Relaxed point defects in Ga10Si2O19 (Cmc21)

Each is one defect in a periodic cell, named by the atoms that it adds and removes. Nearby atoms may have rearranged, and its site needn't be the most stable one. Unless it was free, the lattice is the bulk crystal's, which may come from another functional.

Si in place of one O atom (Ga40O75Si9, charge -1, atomic moments summing to 0.3 μB), loosely relaxed in r2SCAN:
124
Lattice="6.1178 0 7.7963 -6.1178 0 7.7963 3.0589 -15.3465 0" pbc="T T T"
O 3.035 -12.882 0.77
O -0.022 -0.815 0.751
Ga 1.586 -9.564 1.506
O 0.01 -3.006 2.17
O 3.056 -10.59 2.251
Ga 3.051 -12.359 2.571
O -1.568 -0.865 2.987
O 1.464 -0.752 3.009
O 1.671 -8.463 3.167
Si 3.009 -7.466 3.234
Ga 3.057 -3.972 3.291
O 1.534 -12.779 3.442
O 4.574 -12.827 3.414
Si -0.043 -3.678 3.626
O -1.369 -4.647 3.772
Ga 3.061 -0.964 3.894
Ga -0.007 -8.711 3.988
O 1.291 -4.548 4.023
Ga -0.055 -0.751 3.95
O 3.043 -6.792 4.746
O 6.119 -14.712 4.761
O -0.009 -14.634 4.751
O -3.072 -2.593 4.813
O 3.07 -2.636 4.805
O -0.087 -2.477 4.8
O 3.029 -14.595 4.917
O 0.028 -7.04 4.883
Ga 4.643 -13.574 5.204
Ga 1.472 -13.493 5.231
Ga -1.525 -5.897 5.341
Ga 4.665 -5.855 5.44
Ga 1.435 -5.849 5.479
O 0 -12.253 5.631
O 6.096 -12.293 5.585
O 0.023 -9.357 5.821
O 6.055 -9.345 5.798
O 3.06 -12.229 5.935
O -3.077 -5.072 6.203
O -0.091 -4.915 6.237
Ga -3.068 -3.223 6.505
O 3.054 -5.091 6.553
Ga 3.054 -3.171 6.572
Ga -0.063 -3.137 6.6
Si -0.022 -7.996 6.817
Si 6.119 -8.01 6.833
O -1.488 -7.242 6.785
O 4.644 -14.312 6.948
O 7.557 -14.315 6.948
Ga -0.006 -11.031 6.945
Ga 6.094 -11.034 6.857
O 1.466 -14.259 6.963
O -1.462 -14.244 6.963
O 1.383 -7.115 7.01
O 4.722 -7.116 6.976
Si -3.09 -11.668 7.41
Si 3.06 -11.602 7.41
O 1.5 -2.704 7.385
O 4.609 -2.713 7.387
O -4.547 -2.726 7.473
O -1.591 -2.713 7.468
O -1.737 -10.758 7.642
O 1.735 -10.637 7.647
Ga -3.068 -14.616 7.654
Ga 3.057 -14.557 7.72
O 7.773 -10.785 7.661
O 4.409 -10.671 7.661
Ga -3.083 -6.939 7.754
Ga 3.063 -6.675 7.838
Ga 6.105 -14.336 8.038
Ga -0.002 -14.186 8.033
O -0.048 -8.784 8.319
O 6.142 -8.761 8.334
O -3.094 -8.613 8.537
O 3.054 -12.798 8.579
O 0.014 -0.791 8.556
O 3.052 -0.718 8.579
O -3.068 -0.537 8.623
O 6.063 -12.651 8.738
O 0.036 -12.486 8.718
O 3.069 -8.286 8.864
Ga 1.557 -1.817 9.126
Ga 4.545 -1.817 9.125
Ga -4.552 -1.692 9.124
Ga -1.575 -1.675 9.113
Ga -1.634 -9.538 9.277
Ga 1.541 -9.498 9.28
Ga 4.568 -9.521 9.294
Si -3.314 -5.731 9.613
O 3.054 -3.013 9.612
O 3.073 -6.022 9.665
O -0.006 -3.002 9.946
O -3.052 -2.584 9.922
O 3.041 -10.481 10.037
Ga 3.039 -12.261 10.384
O 6.088 -10.285 10.392
O -0.007 -10.236 10.424
Ga 6.101 -12.19 10.486
Ga -0.012 -12.13 10.518
Si 3.061 -7.45 10.627
O 4.525 -8.265 10.806
O 1.584 -8.242 10.784
Ga 3.062 -4.393 10.751
O 1.554 -0.859 10.784
O -1.468 -0.736 10.797
O -1.71 -8.368 10.893
O 1.538 -12.782 11.229
O 4.538 -12.747 11.251
Si 0.035 -3.692 11.395
O 1.365 -4.653 11.544
Ga -0.032 -8.671 11.745
O -1.307 -4.579 11.736
Ga 3.05 -0.947 11.842
Ga 0.042 -0.764 11.751
O 3.059 -6.671 12.111
O -0.049 -7.01 12.606
O 0.062 -2.5 12.581
O 3.074 -14.638 12.766
Ga 1.469 -13.56 13.007
Ga 4.629 -13.496 13.023
Ga 1.501 -5.909 13.106
O 3.026 -12.272 13.712
O 0.063 -4.918 13.995
Ga 0.049 -3.152 14.391
O 1.462 -7.267 14.532
